Relaxed point defects in YAl3N4 (Cm)

Each is one defect in a periodic cell, named by the atoms that it adds and removes. Nearby atoms may have rearranged, and its site needn't be the most stable one. Unless it was free, the lattice is the bulk crystal's, which may come from another functional.

Be in place of one Al atom (Al26BeN36Y9, charge +1), loosely relaxed in r2SCAN:
72
Lattice="0 -9.8108 0 9.134 0 5.03 -8.633 -4.9054 5.0634" pbc="T T T"
N 0.133 -8.253 1.256
N 0.132 -1.561 1.255
N 0.127 -4.906 1.379
Al 1.838 -8.199 2.041
Al 1.837 -1.613 2.041
Al 1.845 -4.906 2.088
Al -1.313 -8.177 2.443
Al -1.313 -1.635 2.443
Al -1.363 -4.906 2.472
Al 4.493 -9.811 2.608
N -1.218 -9.812 3.414
N 4.721 -4.906 3.403
N 4.623 -8.115 3.453
N -1.266 -6.549 3.493
N -1.265 -3.265 3.493
N 4.622 -1.698 3.452
N -4.614 -9.811 3.929
N 1.262 -8.175 3.898
N 1.261 -1.635 3.897
N -4.519 -6.524 4.045
N 1.316 -4.906 3.954
N -4.522 -3.287 4.045
Al 0.393 -9.811 4.425
Al 6.241 -8.049 4.402
Al 0.407 -6.537 4.447
Al 6.344 -4.906 4.432
Al 0.407 -3.276 4.448
Al 6.241 -1.763 4.401
Al -5.477 -11.46 4.468
Al -5.476 -8.162 4.469
Al -5.505 -4.906 4.516
Y -2.699 -9.809 5.012
Y -8.592 -11.44 5.068
Y -8.59 -8.184 5.067
Y 3.14 -8.132 5.086
Y 3.257 -4.906 5.065
Y 3.14 -1.678 5.086
Y -2.605 -6.405 5.281
Y -2.608 -3.406 5.28
N -2.565 -11.469 6.379
N 3.377 -9.811 6.354
N -2.565 -8.153 6.38
N 6.067 -8.187 6.431
N 6.066 -1.626 6.432
N -5.84 -11.443 6.491
N 0.132 -9.812 6.484
N -5.84 -8.18 6.491
N 0.144 -6.516 6.464
N 3.401 -6.515 6.45
N -5.729 -4.907 6.547
N 6.055 -4.905 6.482
N 0.147 -3.296 6.463
N 3.4 -3.295 6.45
Be -0.546 -4.911 6.943
Al -0.814 -11.456 7.107
Al 5.087 -9.812 7.08
Al -0.815 -8.169 7.108
N -2.272 -4.91 7.099
Al 5.119 -6.526 7.172
Al 5.117 -3.284 7.173
Al -4.1 -11.423 7.473
Al 1.918 -9.811 7.501
Al -4.099 -8.2 7.473
Al 1.885 -6.522 7.512
Al 1.883 -3.289 7.512
N 2.028 -11.453 8.472
N 2.03 -8.169 8.471
N -1.659 -4.906 8.496
N 1.972 -4.907 8.57
N -1.387 -11.435 8.969
N -1.386 -8.188 8.97
Y 0.225 -4.906 9.921

Be in place of one Al atom (Al26BeN36Y9, charge +3, atomic moments summing to 1.4 μB), loosely relaxed in r2SCAN:
72
Lattice="0 -9.8108 0 9.134 0 5.03 -8.633 -4.9054 5.0634" pbc="T T T"
N 0.141 -8.233 1.215
N 0.151 -1.559 1.247
N 0.182 -4.855 1.324
Al 1.827 -8.197 2.025
Al 1.909 -4.914 2.012
Al 1.869 -1.549 1.995
Al -1.37 -11.344 2.329
Al -1.346 -8.2 2.341
Al -1.376 -4.904 2.329
Al 4.53 -6.511 2.503
Al 4.539 -9.753 2.552
N -1.304 -6.531 3.279
N -1.322 -3.233 3.281
N -1.228 -9.787 3.383
N 4.611 -8.1 3.503
N 4.637 -4.864 3.476
N 4.626 -1.618 3.471
Al 0.436 -3.271 3.713
N 1.23 -8.178 3.85
N 1.254 -4.914 3.849
N 1.242 -1.629 3.85
N -4.657 -13.001 3.975
N -4.58 -9.774 3.983
N 6.969 -9.74 4.005
N -4.66 -6.523 3.983
N 7.137 -6.451 4.037
Al 0.344 -6.554 4.156
Al 0.37 -9.802 4.352
Al 6.206 -8.114 4.527
Al 6.236 -4.811 4.518
Al 6.218 -1.593 4.499
Al -5.458 -11.309 4.613
Al -5.45 -8.223 4.611
Al -5.392 -4.867 4.745
Y -2.675 -13.035 5.045
Y -2.674 -9.783 5.009
Y 3.116 -11.428 5.068
Y 3.089 -8.104 5.089
Y -2.648 -6.51 5.063
Y 3.108 -4.86 5.1
N -0.093 -6.724 6.116
N -2.593 -11.42 6.427
N 3.349 -9.774 6.376
N -2.634 -8.169 6.392
N 3.526 -6.477 6.386
N -2.672 -4.842 6.42
N 3.512 -3.233 6.385
N -5.81 -11.429 6.525
N 6.032 -11.377 6.481
N -5.821 -8.15 6.538
N 6.034 -8.159 6.501
N 6.069 -4.848 6.47
N -5.773 -14.678 6.604
N 0.087 -9.782 6.572
N -0.045 -5.703 6.933
Al 5.055 -9.76 7.109
Al -0.962 -8.207 7.149
Al 5.231 -6.511 7.084
Al 5.227 -3.211 7.07
Al -1.119 -11.013 7.347
Al 1.942 -9.771 7.549
Al -4.094 -8.14 7.545
Be -1.494 -4.977 7.476
Al 2.736 -13.034 7.986
Al 2.7 -6.489 7.963
N 2.117 -8.152 8.547
N 2.103 -11.386 8.552
N 2.25 -4.849 8.662
N -1.465 -8.112 8.992
Y 0.417 -4.902 9.841
Y 0.506 -8.14 10.035
Y 0.511 -11.426 10.073

Be in place of one Al atom (Al26BeN36Y9, atomic moments summing to 0.7 μB), loosely relaxed in r2SCAN:
72
Lattice="0 -9.8108 0 9.134 0 5.03 -8.633 -4.9054 5.0634" pbc="T T T"
N 0.169 -8.159 1.295
N 0.155 -4.908 1.346
N 0.165 -1.657 1.283
Al 1.886 -8.163 2.031
Al 1.875 -1.653 2.035
Al 1.864 -4.906 2.085
Al -1.321 -8.167 2.412
Al -1.341 -4.903 2.442
Al -1.319 -1.643 2.406
N -1.142 -9.811 3.327
N 4.68 -8.177 3.444
N -1.222 -6.545 3.419
N 4.707 -4.903 3.444
N -1.219 -3.264 3.417
N 4.689 -1.634 3.436
Be 0.46 -9.819 3.795
N 1.241 -8.227 3.853
N 1.255 -1.583 3.858
N -4.567 -9.811 3.988
N 7.162 -6.561 4.004
N -4.606 -6.538 3.962
N 1.28 -4.905 3.952
N -4.608 -3.273 3.962
N 7.167 -3.249 4.008
Al 0.393 -6.576 4.418
Al 0.398 -3.227 4.414
Al -5.468 -11.449 4.516
Al -5.465 -8.174 4.518
Al 6.286 -8.194 4.493
Al -5.498 -4.907 4.469
Al 6.295 -4.905 4.495
Al 6.289 -1.619 4.492
Y 3.136 -11.418 5.015
Y -2.581 -9.812 5.003
Y 3.121 -8.207 5.019
Y 3.204 -4.906 5.049
Y -2.69 -6.542 5.058
Y -2.689 -3.267 5.053
N -2.554 -11.428 6.396
N 3.346 -9.811 6.405
N -2.552 -8.196 6.395
N 3.359 -6.57 6.361
N -2.554 -4.903 6.402
N 3.357 -3.244 6.361
N -5.788 -11.439 6.523
N -5.788 -8.185 6.52
N 6.027 -8.181 6.502
N 0.116 -6.563 6.535
N -5.797 -4.908 6.483
N 6.014 -4.905 6.505
N 0.116 -3.247 6.538
N 6.027 -1.629 6.501
N 0.077 -9.81 7.072
Al 5.066 -9.813 7.128
Al 5.062 -6.556 7.118
Al -0.853 -4.902 7.148
Al 5.06 -3.253 7.118
Al -0.906 -11.496 7.23
Al -0.904 -8.126 7.231
Al -4.038 -11.434 7.514
Al -4.036 -8.186 7.512
Al 1.908 -6.546 7.503
Al -4.044 -4.905 7.508
Al 1.908 -3.262 7.505
Al 1.963 -9.815 7.618
N 2.066 -11.469 8.537
N 2.073 -8.155 8.526
N 2.026 -4.906 8.465
N -1.436 -4.904 9.018
Y 0.502 -11.429 10.073
Y 0.51 -8.198 10.07
Y 0.513 -4.905 10.065

Be in place of one Al atom (Al26BeN36Y9, charge +2, atomic moments summing to 0.7 μB), loosely relaxed in r2SCAN:
72
Lattice="0 -9.8108 0 9.134 0 5.03 -8.633 -4.9054 5.0634" pbc="T T T"
Y 0.003 -6.513 0.002
Y 0.156 -9.813 0.157
N 0.132 -8.106 1.403
N 0.132 -4.907 1.404
N 0.13 -1.709 1.403
Al 1.802 -8.033 2.147
Al 1.852 -4.905 2.125
Al 1.802 -1.777 2.145
Al -1.36 -8.155 2.507
Al -1.356 -4.906 2.524
Al -1.36 -1.659 2.509
Be 4.685 -9.812 2.784
N -1.166 -9.812 3.435
N 4.859 -8.266 3.354
N 4.735 -4.906 3.431
N 4.859 -1.544 3.358
N -1.32 -6.534 3.587
N -1.322 -3.28 3.587
N -4.596 -6.564 3.931
N -4.596 -3.244 3.931
N -4.596 -9.809 3.951
N 1.328 -8.152 3.992
N 1.263 -4.905 3.988
N 1.326 -1.658 3.99
Al -5.488 -4.905 4.308
Al 6.436 -8.197 4.431
Al 6.436 -1.614 4.433
Al -5.481 -11.426 4.468
Al 0.437 -9.81 4.476
Al -5.48 -8.194 4.467
Al 0.379 -6.542 4.505
Al 6.347 -4.904 4.467
Al 0.377 -3.27 4.505
Y -2.665 -9.811 5.016
Y 3.33 -8.184 4.982
Y 3.325 -1.632 4.981
Y -8.627 -8.207 5.064
Y 3.216 -4.908 5.054
Y -2.806 -6.391 5.263
Y -2.809 -3.418 5.266
N -2.552 -11.491 6.346
N 3.379 -9.815 6.347
N -2.553 -8.129 6.345
N -5.988 -4.91 6.302
N -4.554 -4.905 6.273
N 3.435 -6.575 6.359
N 3.433 -3.241 6.36
N -5.784 -11.441 6.548
N 0.114 -9.81 6.498
N -5.783 -8.181 6.549
N 6.076 -8.191 6.466
N 0.151 -6.567 6.509
N 6.068 -4.905 6.499
N 0.151 -3.244 6.51
N 6.078 -1.62 6.469
Al -0.834 -11.434 7.123
Al 5.093 -9.812 7.106
Al -0.835 -8.187 7.123
Al 5.144 -6.564 7.105
Al 5.144 -3.246 7.106
Al -0.089 -4.906 7.424
Al 1.975 -12.973 7.456
Al -4.002 -11.453 7.513
Al 1.907 -9.812 7.47
Al -4.002 -8.168 7.513
Al 1.975 -6.65 7.454
N 1.855 -4.906 8.305
N 2.033 -11.421 8.497
N 2.034 -8.202 8.495
N -1.4 -11.433 8.972
N -1.399 -8.186 8.973
N -1.223 -4.905 8.954

Be in place of one Al atom (Al53BeN72Y18, charge -1), loosely relaxed in r2SCAN:
144
Lattice="-6.4234 -3.2703 -10.0823 -5.9223 -11.4459 0.0111 -11.8447 6.5405 0.0223" pbc="T T T"
Y -12.319 -4.896 -10.067
Y -12.319 -1.613 -10.07
Y -18.333 -9.761 -9.983
Y -24.091 -8.179 -10.015
Y -18.334 -6.588 -9.978
N -21.774 -8.183 -8.874
N -12.282 -13.019 -8.751
N -12.169 -9.806 -8.726
N -12.179 -6.542 -8.729
N -18.079 -4.913 -8.705
N -12.197 -3.254 -8.728
N -18.115 -1.659 -8.723
N -12.168 0.014 -8.715
N -18.214 1.56 -8.742
N -15.389 -9.823 -8.585
N -18.013 -8.178 -8.634
N -9.515 -8.184 -8.623
N -15.387 -6.53 -8.578
N -21.357 -4.931 -8.604
N -9.556 -4.908 -8.618
N -15.43 -3.261 -8.592
N -9.546 -1.635 -8.614
N -15.439 0.017 -8.601
Al -16.472 1.659 -8.056
Al -10.464 -9.832 -7.993
Al -16.315 -8.176 -7.979
Al -22.383 -6.577 -8.043
Al -10.482 -6.551 -7.987
Al -16.38 -4.904 -7.963
Al -10.497 -3.265 -7.983
Al -16.408 -1.621 -7.988
Al -10.47 0.008 -7.972
Al -13.641 -9.826 -7.608
Al -13.644 -6.531 -7.605
Al -19.564 -4.962 -7.593
Al -7.803 -4.922 -7.643
Al -13.669 -3.25 -7.613
Al -19.596 -1.651 -7.61
Al -7.792 -1.628 -7.641
Al -13.642 0.055 -7.597
Be -18.872 -8.177 -7.232
N -7.657 -3.274 -6.655
N -13.545 -11.45 -6.615
N -13.537 -8.179 -6.629
N -19.356 -6.581 -6.615
N -7.661 -6.557 -6.638
N -13.532 -4.892 -6.631
N -19.47 -3.296 -6.633
N -13.532 -1.61 -6.628
N -13.434 1.673 -6.613
N -5.125 -1.656 -6.17
N -16.994 1.64 -6.155
N -11.033 -9.823 -6.116
N -16.986 -8.178 -6.1
N -11.054 -6.546 -6.116
N -16.924 -4.878 -6.088
N -11.046 -3.272 -6.11
N -16.985 -1.621 -6.121
N -10.998 -0.022 -6.091
Al -11.92 -11.468 -5.618
Al -11.928 -8.188 -5.596
Al -6.031 -6.528 -5.639
Al -11.931 -4.903 -5.597
Al -17.856 -3.263 -5.604
Al -6.026 -3.274 -5.647
Al -11.926 -1.633 -5.591
Al -17.821 -6.501 -5.546
Al -11.899 1.593 -5.547
Y -20.925 -6.562 -5.096
Y -15.029 1.662 -5.125
Y -9.103 -9.818 -5.02
Y -15.045 -8.196 -5.027
Y -9.138 -6.537 -5.013
Y -15.007 -4.898 -5
Y -9.124 -3.279 -5.011
Y -15.053 -1.608 -5.041
Y -9.084 -0.021 -4.991
N -8.969 -11.486 -3.709
N -9.006 -8.172 -3.674
N -14.898 -6.566 -3.691
N -14.901 -3.232 -3.691
N -14.911 0.049 -3.714
N -8.977 1.632 -3.667
N -14.913 3.263 -3.723
N -12.232 -8.184 -3.558
N -18.154 -6.557 -3.556
N -6.332 -6.531 -3.589
N -12.248 -4.904 -3.56
N -9.014 -4.907 -3.648
N -18.187 -3.253 -3.583
N -6.326 -3.277 -3.584
N -8.991 -1.662 -3.641
N -12.233 -1.629 -3.552
N -6.318 -0.015 -3.58
N -12.213 1.627 -3.538
Al -7.293 -8.167 -2.956
Al -13.215 3.262 -2.961
Al -13.202 -6.55 -2.924
Al -19.109 -4.918 -2.915
Al -7.292 -4.905 -2.937
Al -13.207 -3.256 -2.923
Al -7.274 -1.65 -2.929
Al -13.215 0.01 -2.945
Al -7.268 1.631 -2.935
Al -10.477 -8.179 -2.552
Al -16.396 -6.546 -2.591
Al -16.414 -3.257 -2.612
Al -4.537 -3.273 -2.618
Al -16.393 0.02 -2.598
Al -4.531 -0.023 -2.61
Al -10.456 1.632 -2.556
Al -10.496 -4.906 -2.533
Al -10.48 -1.645 -2.539
N -16.315 -4.895 -1.696
N -10.333 -9.838 -1.602
N -4.438 -4.902 -1.612
N -16.28 -1.625 -1.617
N -4.416 -1.646 -1.613
N -10.333 0.001 -1.568
N -10.338 3.277 -1.592
N -10.396 -6.549 -1.538
N -10.389 -3.272 -1.525
N -7.873 -8.169 -1.092
N -13.79 -6.531 -1.082
N -7.864 -4.908 -1.066
N -13.791 -3.275 -1.083
N -7.836 -1.642 -1.058
N -13.782 -0.006 -1.083
N -1.891 -0.006 -1.085
N -7.833 1.639 -1.067
N -13.795 3.259 -1.098
Al -8.715 -9.831 -0.566
Al -14.736 -4.902 -0.597
Al -2.824 -4.914 -0.59
Al -14.672 -1.648 -0.573
Al -2.795 -1.63 -0.585
Al -8.734 3.284 -0.56
Al -8.758 -6.544 -0.547
Al -8.746 -3.267 -0.536
Al -8.719 0.003 -0.545
Y -5.941 -8.146 -0.024
Y -5.926 -4.907 0.009
Y -11.855 -0.027 0.019
Y -11.873 3.227 -0.016

Sn in place of one N atom (Al27N35SnY9, charge -1), loosely relaxed in r2SCAN:
72
Lattice="0 -9.8108 0 9.134 0 5.03 -8.633 -4.9054 5.0634" pbc="T T T"
N -0.037 -8.09 1.342
N -0.042 -1.726 1.338
N 0.07 -4.909 1.423
Al 1.786 -4.906 2.146
Al 1.607 -7.903 2.191
Al 1.604 -1.91 2.191
Al -1.431 -8.146 2.529
Al -1.426 -4.907 2.524
Al -1.43 -1.667 2.531
N -1.264 -9.812 3.452
N 4.99 -8.104 3.548
N 4.75 -4.907 3.456
N 4.992 -1.711 3.55
N -1.373 -6.525 3.554
N -1.371 -3.29 3.555
N -4.683 -6.584 3.756
N -4.682 -3.216 3.756
N -4.647 -9.807 3.904
N 1.114 -8.101 4.019
Al -5.545 -4.903 4.022
N 1.183 -4.905 4.018
N 1.108 -1.711 4.019
Al -5.533 -11.434 4.384
Al -5.531 -8.182 4.383
Al 0.322 -9.811 4.482
Al 6.358 -4.904 4.479
Al 6.496 -8.099 4.622
Al 0.26 -6.517 4.573
Al 0.259 -3.296 4.573
Al 6.498 -1.712 4.623
Y 3.205 -8.22 4.808
Y 3.203 -1.588 4.804
Y -8.568 -11.387 5.046
Y -2.748 -9.812 5.046
Y -8.566 -8.241 5.044
Y 3.171 -4.904 4.999
Y -8.414 -4.908 5.15
Y -2.92 -13.171 5.167
Y -2.917 -6.452 5.168
N 3.343 -9.812 6.247
N 3.366 -6.629 6.222
N 3.365 -3.18 6.222
N -2.568 -11.46 6.381
N -2.569 -8.165 6.381
N -2.149 -4.906 6.423
N 0.17 -13.012 6.542
N 0.075 -9.811 6.495
N 6.039 -8.189 6.524
N 0.17 -6.611 6.541
N 5.996 -4.903 6.46
N 6.04 -1.619 6.525
N -5.867 -11.35 6.581
N -5.869 -8.272 6.581
Sn -5.534 -4.908 6.572
Al 5.06 -6.594 7.009
Al 5.058 -3.213 7.009
Al -0.853 -11.449 7.132
Al 5.032 -9.81 7.062
Al -0.853 -8.174 7.132
Al -0.525 -4.906 7.201
Al 1.874 -9.811 7.39
Al 1.907 -6.631 7.368
Al 1.906 -3.179 7.369
Al -3.989 -11.443 7.558
Al -3.99 -8.18 7.559
Al -3.205 -4.907 7.901
N 1.895 -4.906 8.202
N 2.011 -11.412 8.416
N 2.013 -8.209 8.415
N -1.331 -11.389 9.022
N -1.33 -8.232 9.022
N -1.354 -4.906 9.067

Sn in place of one N atom (Al27N35SnY9, charge +1, atomic moments summing to 1.3 μB), loosely relaxed in r2SCAN:
72
Lattice="0 -9.8108 0 9.134 0 5.03 -8.633 -4.9054 5.0634" pbc="T T T"
N 0.007 -8.114 1.331
N 0.008 -1.693 1.331
N 0.107 -4.903 1.402
Al 1.803 -4.905 2.145
Al 1.563 -7.867 2.252
Al 1.56 -1.948 2.254
Al -1.418 -8.159 2.511
Al -1.397 -4.905 2.5
Al -1.417 -1.65 2.512
N -1.249 -9.81 3.44
N 4.727 -4.906 3.445
N 4.919 -8.148 3.484
N -1.333 -6.532 3.518
N -1.332 -3.278 3.52
N 4.92 -1.665 3.485
N -4.671 -6.589 3.772
N -4.674 -3.218 3.776
N -4.64 -9.809 3.921
N 1.132 -11.511 4.048
N 1.133 -8.108 4.047
Al -5.491 -4.907 3.962
N 1.193 -4.904 4.005
Al -5.53 -11.431 4.383
Al -5.527 -8.187 4.377
Al 0.32 -9.81 4.504
Al 6.333 -4.906 4.475
Al 6.437 -8.078 4.607
Al 0.275 -6.511 4.575
Al 0.275 -3.3 4.577
Al 6.439 -1.735 4.608
Y 3.207 -8.211 4.877
Y 3.208 -1.602 4.878
Y -2.731 -9.813 5.047
Y 3.168 -4.907 5.011
Y -2.874 -13.152 5.123
Y -2.872 -6.475 5.124
Y -8.525 -4.903 5.091
N 3.339 -9.813 6.287
N 3.372 -6.608 6.262
N 3.371 -3.207 6.264
N -2.567 -11.467 6.376
N -2.568 -8.161 6.378
N -2.17 -4.907 6.387
N 0.175 -13.022 6.545
N 0.073 -9.811 6.507
N 6.04 -8.193 6.505
N 0.174 -6.603 6.543
N 6.006 -4.905 6.467
N 6.039 -1.619 6.507
N -5.858 -11.407 6.586
N -5.857 -8.211 6.591
Sn -5.531 -4.902 6.571
Al 5.077 -6.591 7.014
Al 5.075 -3.22 7.016
Al -0.86 -11.448 7.129
Al 5.033 -9.811 7.079
Al -0.86 -8.176 7.13
Al -0.528 -4.907 7.141
Al 1.862 -9.812 7.417
Al 1.905 -6.631 7.394
Al 1.904 -3.181 7.398
Al -3.994 -11.439 7.538
Al -3.996 -8.183 7.539
Al -3.081 -4.906 7.935
N 1.913 -4.907 8.272
N 2.003 -11.417 8.439
N 2.006 -8.206 8.436
N -1.376 -11.403 9.015
N -1.374 -8.22 9.017
N -1.409 -4.907 9.039
Y 0.531 -11.386 10.061
Y 0.535 -8.232 10.06

Sn in place of one N atom (Al27N35SnY9, charge +3), loosely relaxed in r2SCAN:
72
Lattice="0 -9.8108 0 9.134 0 5.03 -8.633 -4.9054 5.0634" pbc="T T T"
N 0.051 -8.14 1.348
N 0.146 -4.906 1.384
N 0.056 -1.666 1.35
Al 1.83 -4.909 2.124
Al 1.613 -7.873 2.211
Al 1.617 -1.944 2.214
Al -1.384 -11.424 2.509
Al -1.385 -8.197 2.507
Al -1.322 -4.907 2.511
N -1.194 -9.811 3.472
N 4.822 -8.17 3.514
N -1.304 -6.56 3.474
N 4.663 -4.91 3.483
N -1.3 -3.252 3.472
N 4.821 -1.648 3.51
N -4.679 -9.811 3.965
N 7.187 -9.816 4.018
N 1.295 -8.149 4.006
N -4.774 -6.409 3.996
N 1.202 -4.906 3.984
N -4.769 -3.405 4.005
N 1.3 -1.666 4.007
Al -5.571 -11.456 4.47
Al 0.397 -9.813 4.513
Al -5.574 -8.171 4.473
Al 0.312 -6.559 4.513
Al 6.304 -4.908 4.472
Al 0.313 -3.258 4.515
Al 6.4 -8.124 4.582
Al 6.398 -1.696 4.582
Y -2.734 -9.815 5.047
Y 9.105 -6.497 5.014
Y 3.128 -4.911 5.03
Y 9.107 -3.31 5.019
Y 3.278 -8.117 5.063
Y -8.514 -4.906 5.086
Y 3.281 -1.698 5.065
Y -2.741 -6.467 5.174
Y -2.733 -3.349 5.175
Sn -5.311 -4.905 5.742
N 3.329 -9.813 6.334
N 0.128 -12.931 6.439
N -2.606 -11.443 6.403
N -2.606 -8.186 6.402
N 0.127 -6.699 6.438
N -2.06 -4.911 6.445
N 0.079 -9.814 6.511
N 6.064 -4.908 6.531
N -5.838 -11.455 6.559
N -5.837 -8.174 6.561
N 6.016 -8.196 6.554
N 3.416 -6.416 6.559
N 3.418 -3.402 6.559
N 6.014 -1.624 6.558
Al -0.9 -11.413 7.127
Al 5.019 -9.812 7.144
Al -0.9 -8.216 7.126
Al 5.225 -6.572 7.132
Al 5.222 -3.247 7.139
Al -0.412 -4.91 7.181
Al 1.733 -12.914 7.395
Al 1.73 -6.716 7.393
Al 1.833 -9.814 7.46
Al -4.023 -11.459 7.558
Al -4.022 -8.171 7.557
Al -3.197 -4.907 7.86
N 1.566 -4.909 8.063
Al 3.448 -4.915 8.051
N 1.976 -11.419 8.473
N 1.974 -8.208 8.474
N -1.429 -11.416 9.02
N -1.427 -8.21 9.021

Sn in place of one N atom (Al27N35SnY9, atomic moments summing to 0.6 μB), loosely relaxed in r2SCAN:
72
Lattice="0 -9.8108 0 9.134 0 5.03 -8.633 -4.9054 5.0634" pbc="T T T"
N -0.029 -8.11 1.332
N -0.032 -1.713 1.329
N 0.092 -4.909 1.41
N 2.767 -6.506 1.532
N 2.768 -3.312 1.532
Al 1.55 -7.898 2.233
Al 1.791 -4.91 2.151
Al 1.547 -1.927 2.23
Al -1.436 -8.161 2.518
Al -1.413 -4.911 2.509
Al -1.436 -1.662 2.519
N -1.263 -9.817 3.45
N 4.736 -4.911 3.447
N 4.965 -8.118 3.531
N -1.355 -6.534 3.532
N -1.352 -3.288 3.533
N 4.962 -1.7 3.529
N -4.682 -6.588 3.765
N -4.683 -3.232 3.769
N -4.655 -9.814 3.911
N 1.12 -11.515 4.031
N 1.12 -8.115 4.034
Al -5.553 -4.914 3.981
N 1.189 -4.91 4.012
Al -5.535 -11.446 4.363
Al -5.534 -8.184 4.363
Al 0.313 -9.815 4.499
Al 6.345 -4.91 4.475
Al 6.472 -8.099 4.613
Al 0.263 -6.52 4.572
Al 0.264 -3.301 4.572
Al 6.47 -1.721 4.612
Y 3.211 -8.226 4.835
Y 3.211 -1.601 4.838
Y -8.584 -11.394 5.036
Y -2.75 -9.818 5.046
Y 3.173 -4.912 5.008
Y -2.891 -13.171 5.146
Y -2.892 -6.462 5.146
Y -8.462 -4.912 5.109
N 3.366 -6.631 6.236
N 3.367 -3.197 6.24
N 3.34 -9.819 6.266
N -2.572 -11.467 6.377
N -2.573 -8.168 6.376
N -2.148 -4.911 6.405
N 0.164 -13.014 6.53
N 0.07 -9.816 6.498
N 6.035 -8.196 6.517
N 0.163 -6.62 6.53
Sn -5.506 -4.907 6.544
N 6.001 -4.91 6.459
N 6.034 -1.627 6.518
Al 5.064 -6.597 7.011
Al 5.063 -3.226 7.014
Al -0.86 -11.452 7.128
Al 5.031 -9.816 7.068
Al -0.861 -8.18 7.127
Al -0.523 -4.912 7.177
Al 1.864 -9.818 7.395
Al 1.893 -6.642 7.361
Al 1.892 -3.184 7.364
Al -3.981 -11.451 7.56
Al -3.981 -8.181 7.561
Al -3.176 -4.908 7.9
N 1.877 -4.914 8.193
N 2.001 -11.423 8.418
N 2.003 -8.213 8.418
N -1.35 -11.398 9.017
N -1.353 -8.232 9.016
N -1.384 -4.911 9.051
Y 0.548 -8.239 10.062

Sn in place of one N atom (Al27N35SnY9, charge +2, atomic moments summing to 1.9 μB), loosely relaxed in r2SCAN:
72
Lattice="0 -9.8108 0 9.134 0 5.03 -8.633 -4.9054 5.0634" pbc="T T T"
N 0.034 -8.127 1.324
N 0.033 -1.682 1.325
N 0.129 -4.904 1.388
Al 1.825 -4.904 2.128
Al 1.565 -7.789 2.237
Al 1.566 -2.017 2.237
Al -1.399 -8.169 2.499
Al -1.37 -4.905 2.488
Al -1.4 -1.641 2.501
N -1.231 -9.81 3.439
N 4.716 -4.908 3.448
N 4.891 -8.147 3.501
N -1.29 -6.538 3.493
N -1.292 -3.272 3.496
N 4.894 -1.672 3.501
N -4.67 -6.559 3.84
Al -5.534 -4.905 3.841
N -4.675 -3.247 3.838
N -4.65 -9.809 3.936
N 7.192 -9.812 3.965
N 1.187 -8.118 4.023
N 1.224 -4.904 3.993
N 1.184 -1.691 4.023
Al -5.544 -11.43 4.408
Al -5.541 -8.188 4.407
Al 0.344 -9.81 4.493
Al 6.322 -4.906 4.471
Al 6.419 -8.071 4.61
Al 0.307 -6.513 4.552
Al 0.306 -3.298 4.553
Al 6.421 -1.743 4.611
Y 3.224 -8.191 4.936
Y 3.223 -1.618 4.931
Y -2.728 -9.814 5.043
Y 3.185 -4.904 5.03
Y -2.807 -6.502 5.093
Y -8.564 -4.904 5.07
Y -2.815 -3.319 5.093
N 3.348 -9.812 6.311
N 3.375 -6.581 6.324
N 3.374 -3.225 6.323
N -2.576 -11.461 6.38
N -2.576 -8.17 6.382
N -2.262 -4.909 6.39
N 0.079 -9.811 6.497
N 6.039 -8.184 6.52
N 0.138 -6.597 6.513
N 6.021 -4.904 6.481
N 0.139 -3.216 6.513
N 6.04 -1.626 6.522
N -5.842 -11.399 6.568
N -5.842 -8.221 6.57
Sn -5.521 -4.905 6.555
Al 5.093 -6.578 7.044
Al 5.092 -3.23 7.043
Al -0.873 -11.438 7.124
Al 5.037 -9.81 7.102
Al -0.872 -8.187 7.126
Al -0.586 -4.907 7.123
Al 1.858 -12.988 7.391
Al 1.863 -9.811 7.425
Al 1.858 -6.633 7.391
Al -3.997 -11.441 7.543
Al -3.999 -8.186 7.543
Al -3.12 -4.908 7.967
N 1.859 -4.905 8.255
N 1.995 -11.423 8.439
N 1.998 -8.199 8.438
N -1.391 -11.405 9.011
N -1.388 -8.219 9.013
Y 0.519 -11.396 10.055
Y 0.523 -8.223 10.055

Zn in place of one Al atom (Al26N36Y9Zn, charge -1), loosely relaxed in r2SCAN:
72
Lattice="0 -9.8108 0 9.134 0 5.03 -8.633 -4.9054 5.0634" pbc="T T T"
Y 0.012 -0.001 0.009
N 0.157 -8.156 1.323
N 0.152 -4.907 1.329
N 0.156 -1.656 1.324
Al 1.863 -8.147 2.077
Al 1.858 -4.906 2.07
Al 1.863 -1.662 2.076
Al -1.341 -8.169 2.42
Al -1.33 -4.906 2.443
Al -1.343 -1.641 2.42
N -1.319 -9.81 3.312
N 4.707 -8.178 3.422
N -1.219 -6.54 3.425
N 4.709 -4.905 3.429
N -1.219 -3.271 3.424
N 4.707 -1.631 3.421
N 1.366 -8.041 3.902
N 1.274 -4.905 3.934
N 1.365 -1.767 3.901
N -4.595 -9.81 3.983
N -4.618 -6.536 3.964
N 7.189 -6.549 3.965
N -4.618 -3.276 3.963
N 7.19 -3.26 3.966
Zn 0.435 -9.811 4.447
Al 0.41 -6.532 4.442
Al 0.41 -3.278 4.441
Al -5.492 -11.442 4.485
Al -5.495 -8.18 4.485
Al 6.31 -8.177 4.462
Al -5.513 -4.907 4.48
Al 6.315 -4.905 4.466
Al 6.311 -1.632 4.46
Y 3.208 -11.436 5.048
Y -2.634 -9.814 5.041
Y 3.207 -8.189 5.048
Y 3.19 -4.908 5.021
Y -2.692 -3.27 5.049
Y -2.693 -6.542 5.051
N -2.553 -11.452 6.402
N 3.369 -9.814 6.42
N -2.553 -8.172 6.402
N 3.362 -6.532 6.379
N -2.56 -4.905 6.397
N 3.36 -3.284 6.378
N -5.793 -11.435 6.499
N -5.793 -8.188 6.5
N 6.012 -8.16 6.474
N 0.109 -6.54 6.523
N -5.814 -4.905 6.51
N 6.032 -4.905 6.498
N 0.108 -3.271 6.523
N 6.012 -1.651 6.472
N 0.098 -9.81 6.707
Al 5.089 -9.811 7.139
Al 5.064 -6.536 7.119
Al -0.856 -4.905 7.144
Al 5.063 -3.275 7.118
Al -0.856 -11.437 7.166
Al -0.857 -8.184 7.166
Al -4.041 -11.444 7.5
Al 1.88 -9.813 7.52
Al -4.041 -8.177 7.501
Al 1.889 -6.542 7.496
Al -4.05 -4.905 7.499
Al 1.888 -3.272 7.496
N 2.037 -11.46 8.496
N 2.035 -8.165 8.495
N 2.008 -4.907 8.484
N -1.422 -4.904 9.016
Y 0.507 -11.441 10.068
Y 0.508 -8.183 10.07
